Relaxed structures from a DFT study of S in place of N at the 180° domain wall on (11-20) in wurtzite AlN

They can include metastable forms and reference structures, such as a clean host or a free molecule. Learned potentials proposed many of the starting structures, and made any amorphous part.

The defect with the wall at one place (Al120N119S, charge +1), relaxed in r2SCAN+rVV10:
240
Lattice="9.9454 0 0 0 10.7515 0 -0.0003 2.6871 23.3518" pbc="T T T"
N 2.794 2.966 0.82
Al 4.708 2.978 0.828
N 7.765 2.968 0.819
Al 9.68 2.978 0.83
N 0.309 4.739 0.829
Al 2.224 4.728 0.833
N 5.278 4.741 0.822
Al 7.193 4.73 0.831
N 2.794 8.343 0.82
N 7.765 8.344 0.82
Al 4.708 8.355 0.827
Al 9.679 8.356 0.83
N 0.308 10.117 0.821
Al 2.222 10.105 0.828
N 5.279 10.118 0.819
Al 7.193 10.106 0.827
N 2.805 0.275 2.349
Al 4.694 0.273 2.346
N 7.777 0.276 2.348
Al 9.667 0.273 2.346
Al 2.208 2.059 2.346
N 5.291 2.057 2.35
Al 7.181 2.06 2.346
Al 4.695 5.649 2.348
N 0.319 7.432 2.348
Al 2.208 7.435 2.345
N 5.291 7.433 2.348
Al 7.18 7.436 2.345
N 0.318 2.057 2.35
Al 9.667 5.649 2.35
N 2.805 5.651 2.352
N 7.777 5.652 2.351
N 2.8 2.958 3.897
Al 4.697 2.96 3.897
N 7.773 2.958 3.897
Al 9.67 2.959 3.896
N 0.314 4.75 3.899
Al 2.211 4.748 3.897
Al 7.183 4.749 3.897
N 5.287 4.75 3.898
N 2.8 8.334 3.896
Al 4.697 8.336 3.894
N 7.773 8.335 3.895
Al 9.669 8.336 3.892
N 0.314 10.126 3.896
Al 2.211 10.124 3.895
N 5.286 10.126 3.897
Al 7.183 10.125 3.895
N 0.319 2.057 5.444
Al 2.208 2.059 5.447
N 5.291 2.058 5.445
Al 7.18 2.06 5.446
Al 4.695 5.648 5.447
Al 9.667 5.648 5.446
N 2.805 5.651 5.446
N 7.777 5.651 5.446
N 0.319 7.432 5.437
Al 2.208 7.435 5.444
N 5.29 7.433 5.442
Al 7.179 7.435 5.443
N 2.805 11.027 5.444
Al 4.694 11.025 5.446
N 7.777 11.028 5.444
Al 9.667 11.025 5.443
Al 9.675 8.357 6.948
N 2.794 2.966 6.975
Al 4.709 2.978 6.966
N 7.765 2.967 6.974
Al 9.679 2.979 6.961
N 0.309 4.739 6.972
Al 2.223 4.727 6.964
N 5.279 4.741 6.976
Al 7.194 4.729 6.966
N 2.794 8.342 6.971
N 7.761 8.346 6.969
Al 4.71 8.356 6.96
N 0.308 10.117 6.97
Al 2.223 10.104 6.962
N 5.278 10.119 6.975
Al 7.192 10.108 6.963
Al 2.897 2.041 8.603
Al 7.867 2.044 8.603
N 4.81 2.054 8.606
N 9.783 2.056 8.6
Al 0.409 5.664 8.596
N 2.324 5.654 8.604
Al 5.382 5.665 8.603
N 7.296 5.654 8.606
Al 2.9 7.414 8.594
N 4.812 7.428 8.598
Al 7.866 7.416 8.593
N 9.78 7.423 8.575
Al 0.409 11.047 8.592
N 2.323 11.03 8.602
Al 5.381 11.044 8.603
N 7.296 11.033 8.603
Al 0.426 2.969 10.112
N 2.316 2.962 10.136
Al 5.398 2.962 10.123
N 7.287 2.965 10.135
Al 2.913 4.745 10.12
N 4.803 4.747 10.136
Al 7.886 4.748 10.123
N 9.775 4.751 10.132
Al 0.425 8.337 10.065
N 2.313 8.336 10.127
Al 5.403 8.337 10.111
N 7.291 8.338 10.127
Al 2.914 10.123 10.118
N 4.803 10.12 10.136
Al 7.883 10.124 10.118
N 9.776 10.121 10.123
N 9.781 7.443 11.631
Al 0.423 11.055 11.644
Al 2.916 2.061 11.676
N 4.81 2.062 11.683
Al 7.877 2.062 11.677
N 9.773 2.068 11.662
Al 0.424 5.64 11.676
N 2.319 5.642 11.687
Al 5.407 5.639 11.678
N 7.306 5.645 11.694
Al 2.931 7.421 11.651
N 4.81 7.428 11.665
Al 7.873 7.441 11.674
N 2.319 11.022 11.68
Al 5.402 11.028 11.674
N 7.296 11.021 11.68
Al 0.534 8.471 12.991
Al 0.423 2.91 13.215
N 2.32 2.945 13.239
Al 5.403 2.943 13.235
N 7.299 2.945 13.243
Al 2.93 4.727 13.211
N 4.81 4.734 13.224
Al 7.874 4.737 13.241
N 9.783 4.702 13.222
N 2.378 8.345 13.217
Al 5.343 8.356 13.197
N 7.233 8.351 13.207
N 4.81 10.149 13.24
Al 7.874 10.129 13.229
Al 2.931 10.159 13.235
N 9.784 10.167 13.208
Al 2.914 2.061 14.798
N 4.812 2.063 14.798
Al 7.886 2.056 14.798
N 9.787 2.054 14.798
Al 0.533 5.362 14.799
N 2.379 5.612 14.799
Al 5.343 5.593 14.799
N 7.233 5.6 14.798
Al 2.918 7.436 14.798
N 4.844 7.437 14.798
Al 7.482 7.436 14.798
S 9.738 7.44 14.798
Al 0.427 11.017 14.798
N 2.322 11.017 14.798
Al 5.409 11.027 14.798
N 7.309 11.01 14.798
Al 0.423 2.91 16.381
N 2.321 2.945 16.357
Al 5.403 2.943 16.361
N 7.299 2.945 16.354
Al 2.931 4.727 16.386
N 4.81 4.734 16.373
Al 7.874 4.737 16.355
N 9.783 4.702 16.374
N 2.379 8.345 16.38
Al 5.343 8.356 16.399
N 7.233 8.35 16.389
N 4.811 10.15 16.356
Al 7.874 10.128 16.367
Al 2.931 10.159 16.361
N 9.784 10.167 16.388
Al 0.534 8.471 16.604
Al 2.916 2.062 17.923
N 4.81 2.062 17.913
Al 7.876 2.062 17.922
N 9.773 2.067 17.934
Al 0.424 5.639 17.923
N 2.319 5.642 17.909
Al 5.407 5.638 17.921
N 7.306 5.645 17.902
Al 2.93 7.422 17.948
N 4.809 7.427 17.93
Al 7.873 7.442 17.923
N 2.319 11.023 17.916
Al 5.401 11.027 17.924
N 7.296 11.021 17.915
N 9.781 7.442 17.964
Al 0.422 11.054 17.954
Al 0.423 2.967 19.48
N 2.32 2.958 19.464
Al 5.396 2.959 19.47
N 7.292 2.96 19.463
Al 2.91 4.747 19.473
Al 7.883 4.75 19.469
N 4.808 4.751 19.463
N 9.78 4.755 19.468
Al 0.421 8.334 19.526
N 2.317 8.332 19.472
Al 5.4 8.334 19.481
N 7.295 8.333 19.471
Al 2.911 10.125 19.473
N 4.807 10.123 19.462
Al 7.88 10.125 19.473
N 9.78 10.124 19.475
Al 0.424 5.647 21.032
Al 5.397 5.647 21.025
N 7.286 5.649 21.011
N 2.314 5.65 21.013
Al 2.913 7.433 21.034
N 4.801 7.433 21.018
Al 7.879 7.433 21.033
N 9.768 7.428 21.041
Al 0.424 11.029 21.034
N 2.314 11.026 21.013
Al 5.396 11.025 21.024
N 7.286 11.027 21.013
Al 2.911 12.81 21.024
N 4.8 12.809 21.011
Al 7.881 12.812 21.023
N 9.772 12.811 21.016
Al 0.408 2.978 22.546
N 2.323 2.966 22.542
Al 5.381 2.978 22.541
N 7.294 2.967 22.542
Al 2.895 4.727 22.544
N 4.809 4.74 22.542
Al 7.867 4.728 22.543
N 9.781 4.739 22.546
N 2.322 8.343 22.548
N 7.293 8.345 22.547
Al 5.38 8.356 22.547
Al 2.895 10.105 22.544
N 4.809 10.117 22.541
Al 7.866 10.106 22.544
N 9.781 10.117 22.547
Al 0.408 8.356 22.56

The defect with the wall at one place (Al120N119S, charge +1), relaxed in r2SCAN+rVV10:
240
Lattice="9.9454 0 0 0 10.7515 0 -0.0003 2.6871 23.3518" pbc="T T T"
N 2.805 2.97 0.809
Al 4.719 2.98 0.809
N 7.777 2.967 0.808
Al 9.691 2.984 0.798
N 0.318 4.745 0.806
Al 2.234 4.732 0.809
N 5.291 4.742 0.812
Al 7.204 4.729 0.808
N 2.804 8.343 0.812
N 7.776 8.342 0.81
Al 4.718 8.354 0.809
Al 9.691 8.352 0.802
N 0.321 10.111 0.781
Al 2.235 10.104 0.799
N 5.289 10.117 0.804
Al 7.2 10.102 0.8
N 2.81 0.274 2.333
Al 4.697 0.274 2.317
N 7.787 0.273 2.333
Al 9.676 0.274 2.271
N 0.325 2.058 2.328
Al 2.218 2.061 2.324
N 5.298 2.057 2.342
Al 7.187 2.06 2.324
Al 4.702 5.65 2.329
N 2.814 5.653 2.341
N 7.785 5.65 2.341
Al 9.675 5.657 2.318
N 0.326 7.439 2.338
Al 2.215 7.436 2.329
N 5.298 7.435 2.342
Al 7.188 7.433 2.325
Al 9.678 2.992 3.85
N 0.319 10.132 3.837
N 2.805 2.957 3.886
Al 4.699 2.964 3.88
N 7.782 2.958 3.886
Al 7.185 4.749 3.882
N 0.328 4.756 3.868
Al 2.224 4.75 3.882
N 5.291 4.751 3.889
N 2.794 8.333 3.9
Al 4.694 8.328 3.884
N 7.781 8.33 3.893
Al 9.676 8.328 3.882
Al 2.228 10.13 3.88
N 5.291 10.116 3.871
Al 7.17 10.11 3.857
Al 9.567 11.159 5.197
N 0.317 2.103 5.413
Al 2.227 2.066 5.435
N 5.291 2.086 5.446
Al 7.17 2.096 5.44
N 2.802 5.633 5.449
Al 4.698 5.631 5.441
N 7.781 5.633 5.445
Al 9.678 5.598 5.421
N 0.318 7.39 5.428
Al 2.227 7.425 5.447
N 5.291 7.422 5.43
Al 7.171 7.415 5.417
N 2.868 11.039 5.414
Al 4.758 11.043 5.404
N 7.723 11.033 5.422
N 2.792 2.946 7.004
Al 4.692 2.963 7.004
N 7.779 2.953 7.004
Al 9.674 2.954 7.004
N 0.314 4.743 7.004
Al 2.215 4.744 7.004
Al 7.187 4.749 7.004
N 5.289 4.752 7.004
Al 9.568 8.051 7.005
N 2.868 8.289 7.004
Al 4.759 8.282 7.004
N 7.722 8.3 7.004
S 0.362 10.129 7.004
Al 2.616 10.124 7.004
N 5.258 10.125 7.004
Al 7.184 10.124 7.004
N 0.317 2.103 8.594
Al 2.227 2.065 8.573
N 5.291 2.086 8.562
Al 7.17 2.096 8.567
N 2.802 5.633 8.56
Al 4.698 5.631 8.567
N 7.781 5.633 8.563
Al 9.678 5.598 8.587
N 0.318 7.39 8.58
Al 2.227 7.425 8.561
N 5.291 7.422 8.579
Al 7.17 7.415 8.591
N 2.868 11.038 8.595
Al 4.758 11.044 8.604
N 7.722 11.033 8.586
Al 9.567 11.159 8.811
N 2.805 2.958 10.121
Al 4.7 2.963 10.13
N 7.782 2.959 10.122
N 5.291 4.75 10.119
N 0.328 4.755 10.14
Al 2.224 4.751 10.128
Al 7.185 4.75 10.129
N 2.795 8.333 10.108
Al 4.694 8.326 10.127
N 7.782 8.33 10.115
Al 9.677 8.327 10.129
Al 2.228 10.13 10.129
N 5.292 10.115 10.136
Al 9.679 2.99 10.16
N 0.32 10.13 10.17
Al 7.171 10.11 10.154
N 0.32 2.061 11.681
Al 2.221 2.062 11.679
N 5.294 2.06 11.668
Al 7.189 2.061 11.679
N 2.809 5.649 11.669
Al 4.705 5.648 11.675
N 7.78 5.646 11.669
Al 9.678 5.655 11.686
N 0.321 7.444 11.674
Al 2.217 7.438 11.675
N 5.293 7.439 11.669
Al 7.19 7.435 11.679
N 2.806 11.021 11.677
Al 4.701 11.023 11.687
N 7.784 11.02 11.678
Al 9.68 11.022 11.732
N 2.814 2.964 13.219
Al 4.704 2.962 13.23
N 7.787 2.962 13.219
Al 9.676 2.965 13.24
N 0.328 4.748 13.222
Al 2.219 4.749 13.229
N 5.301 4.746 13.217
Al 7.189 4.747 13.23
N 2.814 8.338 13.217
Al 4.704 8.336 13.231
N 7.786 8.338 13.219
Al 9.676 8.335 13.238
N 0.332 10.116 13.247
Al 2.221 10.121 13.239
N 5.3 10.121 13.224
Al 7.188 10.121 13.24
Al 2.235 2.043 14.75
Al 7.205 2.042 14.75
N 5.291 2.054 14.747
N 2.806 5.655 14.748
Al 4.72 5.666 14.747
N 7.777 5.654 14.748
Al 2.233 7.417 14.748
N 5.291 7.428 14.748
Al 7.205 7.416 14.749
N 0.319 2.054 14.752
Al 9.692 5.666 14.752
N 0.319 7.427 14.752
N 2.807 11.033 14.753
Al 4.72 11.044 14.753
N 7.778 11.031 14.754
Al 9.693 11.044 14.766
Al 0.421 2.98 16.388
N 2.335 2.968 16.378
Al 5.392 2.979 16.385
N 7.307 2.967 16.378
Al 2.907 4.73 16.385
N 4.821 4.741 16.377
Al 7.878 4.729 16.386
N 9.792 4.74 16.379
N 2.335 8.343 16.377
N 7.306 8.341 16.378
Al 0.42 8.354 16.388
Al 5.392 8.354 16.386
Al 2.907 10.105 16.388
N 4.822 10.116 16.38
Al 7.876 10.103 16.391
N 9.791 10.114 16.387
Al 2.92 2.06 17.903
Al 7.892 2.059 17.903
Al 0.433 5.649 17.903
Al 5.406 5.649 17.903
N 2.323 5.652 17.906
N 7.295 5.651 17.907
Al 2.92 7.436 17.904
N 4.809 7.433 17.907
Al 7.892 7.434 17.904
N 9.782 7.432 17.908
Al 0.433 11.024 17.908
N 2.323 11.027 17.909
Al 5.405 11.024 17.906
N 7.295 11.027 17.91
N 4.809 12.809 17.906
N 9.782 12.808 17.906
Al 0.431 2.96 19.45
N 2.327 2.958 19.453
Al 5.404 2.96 19.452
N 7.3 2.958 19.453
Al 2.917 4.749 19.453
Al 7.889 4.748 19.453
N 9.786 4.75 19.453
N 4.813 4.75 19.455
Al 0.43 8.335 19.454
N 2.327 8.334 19.455
Al 5.403 8.335 19.454
N 7.3 8.333 19.455
Al 2.917 10.124 19.455
N 4.813 10.126 19.456
Al 7.889 10.124 19.455
N 9.786 10.125 19.457
Al 0.433 5.649 21.001
Al 5.406 5.649 21.003
N 2.323 5.652 21.001
N 7.295 5.651 21.001
Al 2.92 7.436 21.004
N 4.809 7.433 21.003
Al 7.892 7.435 21.004
N 9.781 7.432 21.002
Al 0.433 11.024 21.004
N 2.323 11.027 21.004
Al 5.406 11.024 21.005
N 7.295 11.026 21.003
Al 2.921 12.811 21
N 4.81 12.808 21
Al 7.892 12.81 21.001
N 9.781 12.808 20.995
Al 0.425 2.981 22.506
N 2.339 2.97 22.527
Al 5.391 2.98 22.518
N 7.306 2.966 22.529
Al 2.908 4.732 22.521
N 4.822 4.743 22.533
Al 7.877 4.728 22.52
N 9.792 4.741 22.528
N 2.335 8.343 22.532
N 7.306 8.341 22.533
Al 0.421 8.354 22.519
Al 5.391 8.354 22.523
Al 2.906 10.105 22.523
N 4.821 10.117 22.534
Al 7.877 10.103 22.521
N 9.791 10.114 22.53

The defect with the wall at one place (Al120N119S, charge +1), relaxed in r2SCAN+rVV10:
240
Lattice="9.9454 0 0 0 10.7515 0 -0.0003 2.6871 23.3518" pbc="T T T"
N 2.796 2.969 0.813
Al 4.71 2.98 0.817
N 7.768 2.969 0.813
Al 9.682 2.98 0.815
N 0.309 4.742 0.814
Al 2.224 4.731 0.818
N 5.281 4.742 0.814
Al 7.196 4.731 0.818
N 2.796 8.344 0.816
N 7.768 8.344 0.815
Al 4.71 8.355 0.819
Al 9.682 8.355 0.819
N 0.31 10.116 0.817
Al 2.224 10.105 0.821
N 5.281 10.117 0.816
Al 7.196 10.106 0.82
N 2.807 0.276 2.346
Al 4.696 0.273 2.338
N 7.779 0.276 2.345
Al 9.669 0.273 2.336
N 0.321 2.057 2.337
Al 2.21 2.06 2.334
N 5.293 2.058 2.341
Al 7.182 2.06 2.333
Al 4.696 5.65 2.336
N 2.807 5.652 2.344
N 7.779 5.652 2.343
Al 9.668 5.65 2.334
N 0.321 7.433 2.343
Al 2.21 7.436 2.337
N 5.293 7.434 2.345
Al 7.182 7.436 2.336
N 2.802 2.959 3.889
Al 4.698 2.961 3.882
N 7.774 2.96 3.888
Al 9.67 2.961 3.873
Al 2.212 4.75 3.885
N 0.315 4.751 3.889
N 5.288 4.752 3.893
Al 7.184 4.75 3.885
N 2.802 8.334 3.893
Al 4.699 8.336 3.888
N 7.775 8.334 3.892
Al 9.672 8.336 3.885
N 0.316 10.125 3.891
Al 2.213 10.124 3.888
N 5.288 10.126 3.894
Al 7.185 10.125 3.887
N 0.32 2.056 5.419
Al 2.21 2.058 5.432
N 5.29 2.057 5.433
Al 7.177 2.059 5.429
N 2.805 5.651 5.439
Al 4.695 5.651 5.438
N 7.779 5.652 5.439
Al 9.668 5.652 5.432
N 0.32 7.434 5.439
Al 2.211 7.436 5.44
N 5.291 7.434 5.441
Al 7.18 7.437 5.437
N 2.806 11.025 5.443
Al 4.697 11.023 5.44
N 7.779 11.029 5.44
Al 9.668 11.025 5.433
Al 4.713 2.98 6.946
Al 9.662 2.98 6.912
Al 9.674 8.362 6.948
N 2.796 2.962 6.967
N 7.756 2.968 6.962
N 0.31 4.737 6.964
Al 2.229 4.726 6.953
N 5.276 4.743 6.973
Al 7.19 4.734 6.956
N 2.797 8.342 6.973
N 7.762 8.344 6.969
Al 4.714 8.357 6.96
N 0.305 10.121 6.968
Al 2.219 10.102 6.957
N 5.287 10.12 6.973
Al 7.201 10.107 6.958
N 9.786 2.054 8.547
Al 2.925 2.017 8.576
N 4.817 2.04 8.583
Al 7.86 2.047 8.593
Al 0.409 5.701 8.566
N 2.322 5.654 8.597
Al 5.388 5.673 8.597
N 7.299 5.655 8.598
Al 2.905 7.416 8.598
N 4.815 7.432 8.602
Al 7.863 7.42 8.597
N 9.777 7.438 8.582
Al 0.406 11.032 8.599
N 2.319 11.022 8.608
Al 5.399 11.033 8.602
N 7.315 11.027 8.609
Al 0.539 3.1 9.87
N 2.374 2.97 10.111
Al 5.347 2.982 10.09
N 7.23 2.978 10.102
Al 2.933 4.779 10.127
N 4.805 4.769 10.138
Al 7.877 4.751 10.121
N 9.779 4.787 10.103
Al 0.425 8.289 10.111
N 2.315 8.322 10.139
Al 5.405 8.322 10.13
N 7.293 8.324 10.141
Al 2.931 10.098 10.105
N 4.805 10.106 10.122
Al 7.876 10.11 10.135
N 9.776 10.074 10.123
Al 2.916 2.059 11.695
N 4.842 2.062 11.693
Al 7.485 2.06 11.694
S 9.74 2.069 11.686
Al 0.427 5.64 11.694
N 2.321 5.638 11.693
N 7.308 5.632 11.693
Al 5.408 5.651 11.696
Al 2.913 7.435 11.697
N 4.812 7.439 11.694
Al 7.886 7.43 11.695
N 9.786 7.43 11.694
Al 0.531 10.741 11.696
N 2.378 10.986 11.694
Al 5.341 10.97 11.697
N 7.232 10.976 11.694
N 7.298 8.32 13.25
N 2.378 2.968 13.275
Al 5.342 2.979 13.293
N 7.233 2.974 13.284
Al 2.93 4.782 13.257
N 4.81 4.773 13.252
Al 7.874 4.753 13.262
N 9.783 4.79 13.284
Al 0.422 8.285 13.277
N 2.32 8.319 13.254
Al 5.402 8.318 13.257
Al 2.929 10.102 13.281
N 4.809 10.109 13.269
Al 7.873 10.113 13.251
N 9.782 10.077 13.271
Al 0.532 3.094 13.498
Al 2.93 2.046 14.843
N 4.809 2.051 14.826
Al 7.873 2.065 14.818
N 2.319 5.646 14.812
N 7.296 5.645 14.811
Al 0.423 5.678 14.849
Al 5.402 5.651 14.82
Al 2.916 7.437 14.819
N 4.81 7.437 14.809
Al 7.877 7.438 14.817
N 9.773 7.443 14.83
Al 0.424 11.015 14.819
N 2.319 11.018 14.805
Al 5.407 11.014 14.817
N 7.306 11.021 14.798
N 9.781 2.066 14.859
Al 0.421 2.958 16.422
N 2.317 2.957 16.367
Al 5.401 2.958 16.378
N 7.295 2.958 16.366
Al 2.912 4.75 16.37
N 4.808 4.747 16.358
N 9.781 4.748 16.37
Al 7.88 4.75 16.37
Al 0.423 8.342 16.378
N 2.321 8.335 16.359
Al 5.396 8.335 16.367
N 7.292 8.337 16.359
Al 2.911 10.123 16.37
N 4.808 10.126 16.359
Al 7.884 10.126 16.366
N 9.78 10.13 16.364
N 4.806 2.061 17.915
N 2.319 5.647 17.911
Al 5.394 5.646 17.917
N 7.291 5.648 17.91
Al 0.422 5.65 17.927
Al 2.909 7.438 17.918
N 4.805 7.437 17.909
Al 7.879 7.439 17.917
N 9.777 7.439 17.914
Al 0.422 11.02 17.925
N 2.319 11.023 17.911
Al 5.395 11.021 17.918
N 7.291 11.022 17.909
Al 2.911 12.812 17.927
Al 7.877 12.812 17.925
N 9.774 12.808 17.938
Al 0.421 2.96 19.481
N 2.318 2.959 19.466
Al 5.394 2.96 19.468
N 7.289 2.96 19.465
Al 2.908 4.75 19.465
N 4.804 4.75 19.46
Al 7.879 4.75 19.465
N 9.777 4.75 19.465
Al 0.421 8.335 19.468
N 2.318 8.334 19.46
Al 5.394 8.335 19.463
N 7.29 8.334 19.46
Al 2.908 10.124 19.465
N 4.804 10.125 19.461
Al 7.879 10.124 19.464
N 9.776 10.124 19.465
Al 5.396 5.65 21.016
Al 0.423 5.65 21.019
N 2.313 5.652 21.009
N 7.285 5.652 21.008
Al 2.91 7.436 21.017
N 4.799 7.434 21.008
Al 7.882 7.436 21.016
N 9.772 7.433 21.01
Al 0.423 11.024 21.02
N 2.313 11.027 21.009
Al 5.396 11.024 21.017
N 7.285 11.027 21.008
Al 2.91 12.81 21.021
N 4.799 12.809 21.011
Al 7.881 12.811 21.02
N 9.771 12.808 21.018
Al 0.409 2.979 22.539
N 2.324 2.968 22.54
Al 5.381 2.979 22.536
N 7.295 2.968 22.54
Al 2.896 4.73 22.534
N 4.81 4.741 22.536
Al 7.867 4.73 22.533
N 9.782 4.74 22.537
N 2.324 8.344 22.537
N 7.296 8.344 22.537
Al 0.409 8.355 22.534
Al 5.382 8.355 22.533
Al 2.896 10.105 22.535
N 4.81 10.117 22.538
Al 7.868 10.105 22.534
N 9.782 10.116 22.539

The defect with the wall at one place (Al120N119S, charge +1), relaxed in r2SCAN+rVV10:
240
Lattice="9.9454 0 0 0 10.7515 0 -0.0003 2.6871 23.3518" pbc="T T T"
N 2.798 2.969 0.811
Al 4.712 2.979 0.816
N 7.769 2.969 0.814
Al 9.684 2.98 0.815
N 0.311 4.741 0.814
Al 2.226 4.73 0.817
N 5.283 4.741 0.814
Al 7.197 4.731 0.818
N 2.798 8.344 0.814
N 7.769 8.344 0.815
Al 4.712 8.354 0.819
Al 9.684 8.355 0.819
N 0.312 10.116 0.816
Al 2.226 10.105 0.819
N 5.283 10.116 0.815
Al 7.197 10.106 0.82
N 2.809 0.275 2.344
Al 4.699 0.273 2.336
N 7.782 0.275 2.346
Al 9.671 0.273 2.335
N 0.323 2.056 2.336
Al 2.212 2.059 2.33
N 5.296 2.057 2.34
Al 7.184 2.059 2.333
Al 4.698 5.649 2.335
N 2.809 5.652 2.342
N 7.782 5.652 2.343
Al 9.671 5.65 2.333
N 0.323 7.433 2.342
Al 2.212 7.435 2.335
N 5.295 7.433 2.344
Al 7.185 7.436 2.336
N 2.807 2.959 3.882
Al 4.703 2.959 3.882
N 7.778 2.96 3.889
Al 9.674 2.96 3.875
N 0.319 4.75 3.887
Al 2.216 4.749 3.885
N 5.291 4.749 3.89
Al 7.188 4.75 3.887
N 2.806 8.334 3.89
Al 4.703 8.334 3.889
N 7.778 8.334 3.892
Al 9.675 8.334 3.886
N 0.32 10.123 3.889
Al 2.217 10.123 3.887
N 5.292 10.124 3.89
Al 7.189 10.124 3.89
N 0.319 2.06 5.42
Al 2.216 2.059 5.418
N 5.295 2.059 5.433
Al 7.189 2.059 5.428
N 2.804 5.646 5.439
Al 4.701 5.647 5.431
N 7.779 5.646 5.442
Al 9.675 5.648 5.427
N 0.318 7.438 5.439
Al 2.216 7.436 5.43
N 5.292 7.436 5.442
Al 7.189 7.438 5.435
N 2.806 11.02 5.442
Al 4.705 11.02 5.431
N 7.78 11.022 5.444
Al 9.676 11.022 5.428
Al 9.668 2.958 6.95
N 2.817 2.963 6.966
Al 4.7 2.962 6.967
N 7.778 2.958 6.992
N 0.32 4.742 6.988
Al 2.215 4.747 6.982
N 5.293 4.745 6.988
Al 7.18 4.747 6.984
N 2.811 8.334 6.987
Al 4.701 8.336 6.986
N 7.782 8.341 6.993
Al 9.67 8.343 6.979
N 0.32 10.126 6.989
Al 2.209 10.113 6.98
N 5.303 10.119 6.987
Al 7.193 10.127 6.993
Al 2.288 2.013 8.471
N 5.249 2.045 8.508
Al 7.169 2.045 8.506
N 0.359 2.052 8.459
N 2.798 5.649 8.518
Al 4.715 5.673 8.503
N 7.755 5.656 8.517
Al 9.658 5.691 8.479
N 0.314 7.428 8.499
Al 2.229 7.412 8.503
N 5.28 7.434 8.522
Al 7.192 7.422 8.51
N 2.802 11.001 8.519
Al 4.716 11.022 8.504
N 7.775 11.041 8.536
Al 9.692 11.043 8.512
Al 0.528 3.138 9.919
N 2.389 2.974 10.12
Al 5.315 2.998 10.119
N 7.223 2.994 10.133
N 9.782 4.797 10.133
Al 0.4 8.299 10.139
Al 2.92 10.069 10.138
N 4.815 10.097 10.144
N 9.782 10.065 10.137
Al 7.853 4.738 10.152
Al 2.925 4.764 10.164
N 4.816 4.772 10.16
N 2.318 8.319 10.159
Al 5.391 8.336 10.162
N 7.303 8.329 10.16
Al 7.858 10.098 10.16
Al 2.913 2.056 11.688
N 4.829 2.057 11.697
Al 7.484 2.063 11.696
S 9.73 2.061 11.684
Al 0.424 5.649 11.7
N 2.312 5.642 11.7
N 7.3 5.641 11.7
Al 5.409 5.654 11.695
Al 2.912 7.432 11.694
N 4.803 7.435 11.7
Al 7.884 7.432 11.695
N 9.776 7.429 11.703
Al 0.53 10.74 11.691
N 2.37 10.988 11.693
Al 5.341 10.973 11.694
N 7.226 10.984 11.697
N 2.372 2.967 13.273
Al 5.337 2.98 13.296
N 7.228 2.976 13.287
Al 2.928 4.781 13.262
N 4.806 4.774 13.254
Al 7.869 4.754 13.267
N 9.779 4.791 13.287
Al 0.42 8.289 13.281
N 2.317 8.32 13.255
Al 5.399 8.321 13.261
N 7.294 8.323 13.252
Al 2.927 10.102 13.283
N 4.806 10.111 13.269
Al 7.871 10.114 13.253
N 9.78 10.081 13.27
Al 0.528 3.095 13.496
Al 2.926 2.047 14.842
N 4.805 2.052 14.827
Al 7.869 2.067 14.82
N 2.315 5.647 14.813
N 7.293 5.647 14.813
Al 5.398 5.652 14.821
Al 2.913 7.438 14.82
N 4.807 7.438 14.811
Al 7.873 7.44 14.819
N 9.77 7.444 14.832
Al 0.421 11.016 14.818
N 2.316 11.019 14.805
Al 5.403 11.015 14.817
N 7.303 11.022 14.799
N 9.778 2.067 14.857
Al 0.419 5.679 14.851
Al 0.419 2.959 16.421
N 2.315 2.958 16.367
Al 5.398 2.959 16.378
N 7.293 2.959 16.367
N 4.805 4.748 16.359
N 9.778 4.749 16.372
Al 2.909 4.75 16.371
Al 7.878 4.751 16.372
Al 0.421 8.343 16.379
N 2.318 8.336 16.36
Al 5.394 8.336 16.368
N 7.29 8.338 16.36
Al 2.908 10.124 16.37
N 4.806 10.127 16.36
Al 7.881 10.127 16.367
N 9.778 10.132 16.364
N 4.804 2.061 17.916
N 2.317 5.648 17.911
Al 5.393 5.647 17.918
N 7.29 5.649 17.912
Al 0.421 5.651 17.928
Al 2.907 7.439 17.918
N 4.803 7.438 17.91
Al 7.878 7.44 17.918
N 9.776 7.44 17.915
Al 0.42 11.021 17.925
N 2.317 11.024 17.911
Al 5.393 11.021 17.919
N 7.29 11.023 17.909
Al 2.909 12.813 17.927
Al 7.876 12.813 17.926
N 9.772 12.809 17.938
Al 0.42 2.961 19.481
N 2.317 2.96 19.465
Al 5.393 2.96 19.469
N 7.288 2.96 19.466
Al 2.907 4.75 19.465
N 4.803 4.75 19.46
Al 7.878 4.75 19.466
N 9.776 4.75 19.466
Al 0.42 8.336 19.468
N 2.317 8.335 19.461
Al 5.393 8.335 19.464
N 7.289 8.335 19.461
Al 2.907 10.125 19.465
N 4.803 10.126 19.461
Al 7.879 10.125 19.464
N 9.776 10.124 19.464
Al 5.396 5.65 21.016
Al 0.423 5.65 21.019
N 2.313 5.652 21.008
N 7.285 5.652 21.009
Al 2.91 7.436 21.016
N 4.799 7.434 21.008
Al 7.882 7.436 21.017
N 9.772 7.433 21.01
Al 0.423 11.024 21.019
N 2.313 11.027 21.009
Al 5.396 11.024 21.017
N 7.286 11.027 21.008
Al 2.91 12.811 21.02
N 4.799 12.809 21.011
Al 7.882 12.811 21.02
N 9.771 12.808 21.017
Al 0.41 2.979 22.539
N 2.324 2.968 22.539
Al 5.383 2.978 22.535
N 7.297 2.968 22.54
Al 2.897 4.73 22.532
N 4.811 4.74 22.536
Al 7.868 4.73 22.534
N 9.783 4.74 22.537
N 2.324 8.344 22.537
N 7.297 8.344 22.537
Al 0.41 8.355 22.534
Al 5.383 8.354 22.533
Al 2.897 10.105 22.534
N 4.811 10.116 22.537
Al 7.869 10.105 22.534
N 9.783 10.116 22.539
